Relaxed structures from a DFT study of Mn on Zr's site in ZrO2 (P21/c)

They can include metastable forms and reference structures, such as a clean host or a free molecule. Learned potentials proposed many of the starting structures, and made any amorphous part.

A periodic cell (MnO96Zr47, net moment 3 μB), relaxed in r2SCAN:
144
Lattice="-4.2817 -10.4501 -5.2588 4.2817 -10.4501 5.2588 -11.1779 5.2251 5.2588" pbc="T T T"
Zr -3.38 -10.237 -3.737
O -4.94 -9.104 -2.75
O -4.471 -11.791 -2.518
O -4.493 -6.563 -2.507
O -2.624 -14.774 -1.829
O -2.624 -9.564 -1.819
O -7.729 -9.511 -1.827
O -2.636 -4.331 -1.814
Zr -6.05 -10.655 -1.529
Zr -6.082 -5.439 -1.531
Zr -3.822 -13.277 -1.105
Zr -8.97 -8.065 -1.105
Zr -3.815 -8.045 -1.105
O -2.101 -17.397 -0.802
O -7.211 -12.185 -0.807
O -2.098 -12.167 -0.792
O -12.389 -6.985 -0.828
O -2.091 -6.953 -0.809
O -7.26 -6.935 -0.799
O -0.236 -19.637 -0.119
O -5.398 -14.403 -0.126
O -0.24 -14.402 -0.104
O -10.528 -9.206 -0.118
O -5.389 -9.155 -0.116
O -0.247 -9.179 -0.109
O -10.519 -3.965 -0.108
O -0.236 -3.951 -0.136
O -5.521 -3.893 -0.104
O -4.9 -11.703 0.124
O -10.078 -6.497 0.126
O -4.925 -6.438 0.111
O -5.038 -1.348 0.213
O -3.064 -13.947 0.805
O -8.214 -8.705 0.822
O -3.066 -8.714 0.822
O -13.361 -3.5 0.81
O -8.167 -3.478 0.793
O -3.078 -3.496 0.792
Mn -6.624 -2.482 0.844
Zr -1.355 -18.078 1.108
Zr -6.499 -12.835 1.093
Zr -1.35 -12.838 1.117
Zr -11.642 -7.627 1.1
Zr -6.489 -7.598 1.098
Zr -1.355 -7.594 1.117
Zr -11.649 -2.388 1.114
Zr -1.34 -2.383 1.095
Zr -4.266 -15.457 1.514
Zr 0.891 -15.45 1.535
Zr -9.409 -10.225 1.533
Zr -4.252 -10.224 1.532
Zr 0.897 -10.224 1.538
Zr -9.402 -5.009 1.539
Zr 0.896 -5.005 1.527
Zr -4.321 -4.928 1.536
Zr -4.287 0.178 1.556
O -7.541 -1.047 1.747
O -2.54 -16.554 1.821
O -7.674 -11.313 1.818
O -12.834 -6.122 1.82
O -7.68 -6.082 1.814
O -2.558 -6.083 1.815
O -2.519 -0.878 1.82
O -2.546 -11.353 1.869
O -5.862 -3.693 2.436
O -5.851 -14.335 2.507
O -0.684 -14.321 2.529
O -10.981 -9.098 2.521
O -5.818 -9.085 2.514
O -0.689 -9.106 2.529
O -10.988 -3.881 2.511
O -0.683 -3.875 2.502
O -5.828 1.366 2.512
O -5.352 -17.01 2.749
O -0.214 -6.561 2.748
O -5.368 -6.524 2.748
O -10.497 -1.349 2.741
O -10.511 -11.789 2.771
O -5.352 -11.795 2.751
O -0.208 -11.775 2.794
O -10.493 -6.556 2.752
O -5.181 -1.168 2.936
O -8.652 -14.805 3.445
O -3.523 -14.789 3.424
O 1.666 -9.557 3.433
O -8.669 -4.346 3.437
O -3.546 -4.337 3.439
O -8.604 0.831 3.374
O -8.651 -9.566 3.45
O -3.511 -9.596 3.467
Zr -6.933 -15.909 3.731
Zr -12.082 -10.668 3.746
Zr -6.93 -10.665 3.736
Zr -12.081 -5.439 3.74
Zr -6.937 -5.415 3.732
Zr -1.804 -5.439 3.714
Zr -6.873 -0.282 3.722
Zr -12.082 -0.212 3.725
Zr -1.775 -10.661 3.772
Zr -4.737 -13.302 4.133
Zr -4.703 -2.78 4.134
Zr -9.818 2.351 4.123
Zr -9.843 -13.285 4.16
Zr 0.433 -13.271 4.182
Zr -9.837 -8.05 4.168
Zr 0.467 -8.062 4.166
Zr -4.696 -8.047 4.155
Zr -9.846 -2.826 4.161
O -8.107 -12.187 4.448
O -2.967 -6.965 4.44
O -8.105 -6.945 4.448
O -2.965 -12.238 4.489
O 2.151 -12.156 4.462
O -8.122 -1.736 4.463
O -6.244 -9.199 5.143
O -1.1 -9.204 5.15
O -6.264 -3.958 5.126
O -10.944 -11.721 5.388
O -5.776 -11.742 5.373
O -10.945 -6.496 5.397
O -5.777 -6.501 5.379
O -0.645 -6.497 5.373
O -10.945 -1.263 5.377
O -5.807 -1.291 5.432
O -10.939 3.942 5.364
O -9.071 1.7 6.034
O -9.078 -8.722 6.07
O -3.909 -8.747 6.054
O 1.215 -8.726 6.066
O -9.092 -3.504 6.068
O -3.939 -3.48 6.075
Zr -7.346 -7.628 6.367
Zr -2.202 -7.618 6.366
Zr -7.374 -2.394 6.379
Zr -5.047 -10.288 6.762
Zr -5.117 -4.995 6.772
O -8.56 -11.332 7.081
O -8.554 -6.119 7.083
O -3.4 -6.113 7.073
O -8.566 -0.89 7.098
O -6.66 -9.137 7.75
O -6.694 -3.888 7.769
O -6.221 -6.588 8.004
Zr -7.794 -5.457 8.988

A periodic cell (MnO96Zr47, charge -1, net moment 4 μB), relaxed in r2SCAN:
144
Lattice="-4.2817 -10.4501 -5.2588 4.2817 -10.4501 5.2588 -11.1779 5.2251 5.2588" pbc="T T T"
Zr -3.401 -10.269 -3.773
O -4.961 -9.114 -2.763
O -4.498 -11.778 -2.469
O -4.47 -6.58 -2.515
O -2.627 -14.795 -1.814
O -7.785 -9.564 -1.816
O -2.633 -9.581 -1.822
O -2.635 -4.376 -1.815
Zr -6.06 -10.673 -1.516
Zr -6.034 -5.438 -1.528
Zr -3.825 -13.282 -1.105
Zr -8.964 -8.053 -1.102
Zr -3.81 -8.072 -1.116
O -2.086 -17.42 -0.823
O -7.25 -12.181 -0.801
O -2.088 -12.191 -0.813
O -12.393 -6.962 -0.815
O -7.237 -6.952 -0.81
O -2.084 -6.971 -0.817
O -0.247 -19.732 -0.185
O -5.393 -14.411 -0.115
O -0.232 -14.413 -0.119
O -10.535 -9.179 -0.119
O -5.39 -9.18 -0.118
O -0.247 -9.182 -0.119
O -10.547 -3.961 -0.118
O -5.391 -3.953 -0.118
O -0.239 -3.987 -0.115
O -4.922 -11.722 0.139
O -10.062 -6.494 0.117
O -4.908 -6.495 0.119
O -3.063 -13.941 0.816
O -8.209 -8.713 0.815
O -3.062 -8.721 0.813
O -13.392 -3.499 0.804
O -8.217 -3.493 0.813
O -3.063 -3.498 0.816
Zr -1.328 -18.101 1.086
Zr -6.497 -12.847 1.112
Zr -1.335 -12.846 1.11
Zr -11.647 -7.622 1.099
Zr -6.487 -7.613 1.105
Zr -1.338 -7.615 1.104
Zr -11.665 -2.398 1.09
Zr -6.485 -2.396 1.099
Zr -1.332 -2.354 1.074
Zr -4.238 -15.463 1.526
Zr 0.897 -15.461 1.526
Zr -9.408 -10.228 1.531
Zr -4.256 -10.23 1.532
Zr 0.884 -10.219 1.52
Zr -9.411 -5.005 1.528
Zr -4.253 -4.994 1.516
Zr 0.899 -4.996 1.522
Zr -4.255 0.219 1.528
O -2.511 -16.565 1.808
O -7.68 -11.326 1.823
O -2.528 -11.329 1.819
O -12.807 -6.096 1.816
O -7.681 -6.106 1.823
O -2.525 -6.104 1.812
O -7.68 -0.87 1.804
O -2.541 -0.875 1.836
O -5.82 -14.336 2.512
O -0.669 -14.334 2.501
O -10.978 -9.098 2.515
O -5.828 -9.105 2.517
O -0.663 -9.105 2.518
O -10.983 -3.877 2.51
O -5.829 -3.881 2.506
O -0.668 -3.876 2.513
O -5.831 1.349 2.509
O -5.346 -17.018 2.741
O -0.201 -11.786 2.746
O -0.198 -6.573 2.748
O -10.509 -1.337 2.747
O -5.357 -1.342 2.745
O -10.5 -11.76 2.753
O -5.355 -11.796 2.759
O -10.491 -6.566 2.754
O -5.355 -6.568 2.76
O -8.633 -14.788 3.435
O -3.492 -14.802 3.441
O -3.499 -9.57 3.445
O 1.679 -9.589 3.439
O -8.653 -4.346 3.44
O -3.498 -4.343 3.437
O -8.662 0.893 3.438
O -8.647 -9.559 3.451
Zr -6.929 -15.902 3.73
Zr -12.077 -10.671 3.731
Zr -6.936 -10.681 3.749
Zr -1.772 -10.677 3.738
Zr -12.088 -5.447 3.726
Zr -6.929 -5.445 3.74
Zr -1.769 -5.441 3.726
Zr -12.078 -0.223 3.738
Zr -6.945 -0.202 3.725
Zr -9.882 -13.325 4.142
Zr -4.69 -13.289 4.157
Zr 0.536 -13.249 4.166
Zr -9.838 -8.051 4.164
Zr -4.695 -8.061 4.165
Zr 0.478 -8.066 4.157
Zr -9.845 -2.83 4.153
Zr -4.691 -2.834 4.153
Zr -9.892 2.45 4.179
O -8.127 -12.191 4.443
O -2.965 -12.187 4.444
O -2.966 -6.953 4.446
O -8.119 -1.73 4.428
O 2.229 -12.205 4.452
O -8.121 -6.942 4.475
O -1.113 -9.183 5.137
O -6.262 -3.959 5.121
O -6.272 -9.181 5.156
O -10.945 -11.741 5.374
O -5.792 -11.723 5.381
O -0.635 -11.715 5.377
O -10.942 -6.493 5.38
O -5.791 -6.502 5.41
O -0.626 -6.499 5.37
O -10.938 -1.281 5.379
O -5.787 -1.262 5.374
O -10.818 3.817 5.524
O -9.097 -8.696 6.095
O -3.932 -8.718 6.066
O 1.207 -8.71 6.07
O -9.093 -3.485 6.064
O -3.935 -3.496 6.065
O -9.055 1.698 6.064
Zr -7.369 -7.595 6.407
Zr -2.211 -7.612 6.359
Zr -7.361 -2.373 6.355
Zr -5.128 -10.221 6.798
Zr -5.146 -4.993 6.804
O -8.546 -11.321 7.065
O -8.566 -6.07 7.088
O -3.411 -6.117 7.085
O -8.555 -0.88 7.081
O -6.655 -3.802 7.714
O -6.701 -9.073 7.783
O -6.311 -6.477 8.076
Mn -7.906 -5.352 8.774

A periodic cell (MnO96Zr47, charge -2, net moment 5 μB), relaxed in r2SCAN:
144
Lattice="-4.2817 -10.4501 -5.2588 4.2817 -10.4501 5.2588 -11.1779 5.2251 5.2588" pbc="T T T"
Zr -3.394 -10.243 -3.752
O -4.968 -9.116 -2.723
O -4.489 -11.784 -2.489
O -4.473 -6.586 -2.518
O -2.631 -14.794 -1.813
O -7.794 -9.581 -1.8
O -2.629 -9.58 -1.811
O -2.647 -4.392 -1.801
Zr -6.057 -10.673 -1.519
Zr -6.038 -5.439 -1.534
Zr -3.824 -13.28 -1.108
Zr -8.969 -8.055 -1.1
Zr -3.814 -8.068 -1.105
O -2.083 -17.409 -0.812
O -7.246 -12.195 -0.815
O -2.096 -12.183 -0.815
O -12.374 -6.973 -0.825
O -7.232 -6.968 -0.822
O -2.081 -6.982 -0.822
O -0.207 -19.598 -0.059
O -5.396 -14.399 -0.122
O -0.248 -14.404 -0.119
O -10.538 -9.186 -0.116
O -5.401 -9.183 -0.108
O -0.234 -9.183 -0.117
O -10.533 -3.961 -0.117
O -5.398 -3.957 -0.111
O -0.238 -3.974 -0.115
O -4.923 -11.718 0.127
O -10.056 -6.494 0.119
O -4.907 -6.494 0.109
O -3.069 -13.933 0.816
O -8.221 -8.702 0.827
O -3.079 -8.713 0.821
O -13.335 -3.515 0.814
O -8.22 -3.476 0.828
O -3.075 -3.489 0.841
Zr -1.317 -18.095 1.092
Zr -6.503 -12.854 1.105
Zr -1.33 -12.841 1.104
Zr -11.65 -7.618 1.099
Zr -6.486 -7.616 1.1
Zr -1.333 -7.626 1.105
Zr -11.645 -2.395 1.099
Zr -6.482 -2.39 1.101
Zr -1.331 -2.362 1.068
Zr -4.24 -15.459 1.525
Zr 0.902 -15.454 1.524
Zr -9.411 -10.231 1.533
Zr -4.26 -10.234 1.534
Zr -9.406 -5.006 1.528
Zr -4.253 -5.001 1.52
Zr 0.904 -4.995 1.519
Zr -4.252 0.227 1.526
Zr 0.941 -10.232 1.552
O -2.512 -16.539 1.81
O -7.673 -11.317 1.81
O -2.537 -11.333 1.815
O -12.81 -6.098 1.818
O -7.665 -6.084 1.797
O -2.521 -6.099 1.806
O -7.673 -0.861 1.802
O -2.53 -0.864 1.823
O -5.816 -14.329 2.512
O -0.673 -14.337 2.503
O -10.978 -9.094 2.515
O -5.835 -9.104 2.516
O -0.739 -9.104 2.504
O -10.974 -3.879 2.515
O -5.829 -3.881 2.515
O -0.672 -3.878 2.51
O -5.83 1.352 2.513
O -5.335 -17.021 2.749
O -0.208 -11.797 2.742
O -10.488 -6.564 2.749
O -5.347 -6.575 2.734
O -0.194 -6.57 2.74
O -10.497 -1.345 2.748
O -5.355 -1.344 2.748
O -10.498 -11.764 2.759
O -5.356 -11.797 2.754
O 1.572 -9.558 3.429
O -8.664 0.886 3.442
O -8.633 -14.802 3.451
O -3.497 -14.804 3.456
O -8.659 -9.585 3.451
O -3.516 -9.59 3.455
O -8.656 -4.362 3.453
O -3.508 -4.362 3.452
Zr -6.924 -15.898 3.728
Zr -12.079 -10.671 3.739
Zr -6.933 -10.677 3.744
Zr -1.764 -10.664 3.727
Zr -6.922 -5.452 3.732
Zr -12.075 -5.446 3.735
Zr -1.768 -5.444 3.726
Zr -12.075 -0.223 3.735
Zr -6.942 -0.21 3.729
Zr 0.473 -8.078 4.142
Zr -9.884 2.447 4.146
Zr -9.867 -13.315 4.161
Zr -4.683 -13.281 4.159
Zr 0.518 -13.258 4.169
Zr -9.837 -8.054 4.161
Zr -4.696 -8.059 4.159
Zr -9.838 -2.833 4.161
Zr -4.693 -2.841 4.164
O -8.112 -12.194 4.443
O -2.955 -12.191 4.442
O -8.09 -6.995 4.405
O -2.955 -6.973 4.428
O -8.106 -1.738 4.428
O 2.211 -12.249 4.454
O -6.259 -9.192 5.146
O -1.119 -9.181 5.146
O -6.271 -3.961 5.136
O -5.781 -6.488 5.348
O -10.93 -11.706 5.376
O -5.779 -11.721 5.38
O -0.632 -11.711 5.378
O -10.948 -6.502 5.369
O -0.647 -6.473 5.38
O -10.935 -1.273 5.374
O -5.783 -1.268 5.381
O -10.852 3.89 5.455
O -9.095 -8.718 6.077
O -3.94 -8.7 6.076
O 1.203 -8.695 6.093
O -9.089 -3.462 6.072
O -3.94 -3.487 6.075
O -9.069 1.72 6.072
Zr -7.363 -7.585 6.387
Zr -2.208 -7.606 6.359
Zr -7.35 -2.392 6.377
Zr -5.131 -10.216 6.795
Zr -5.162 -5.02 6.815
O -8.556 -6.103 6.978
O -8.545 -11.332 7.07
O -3.371 -6.08 7.061
O -8.545 -0.871 7.076
O -6.726 -9.116 7.779
O -6.645 -3.817 7.751
O -6.138 -6.601 7.946
Mn -7.844 -5.396 8.986
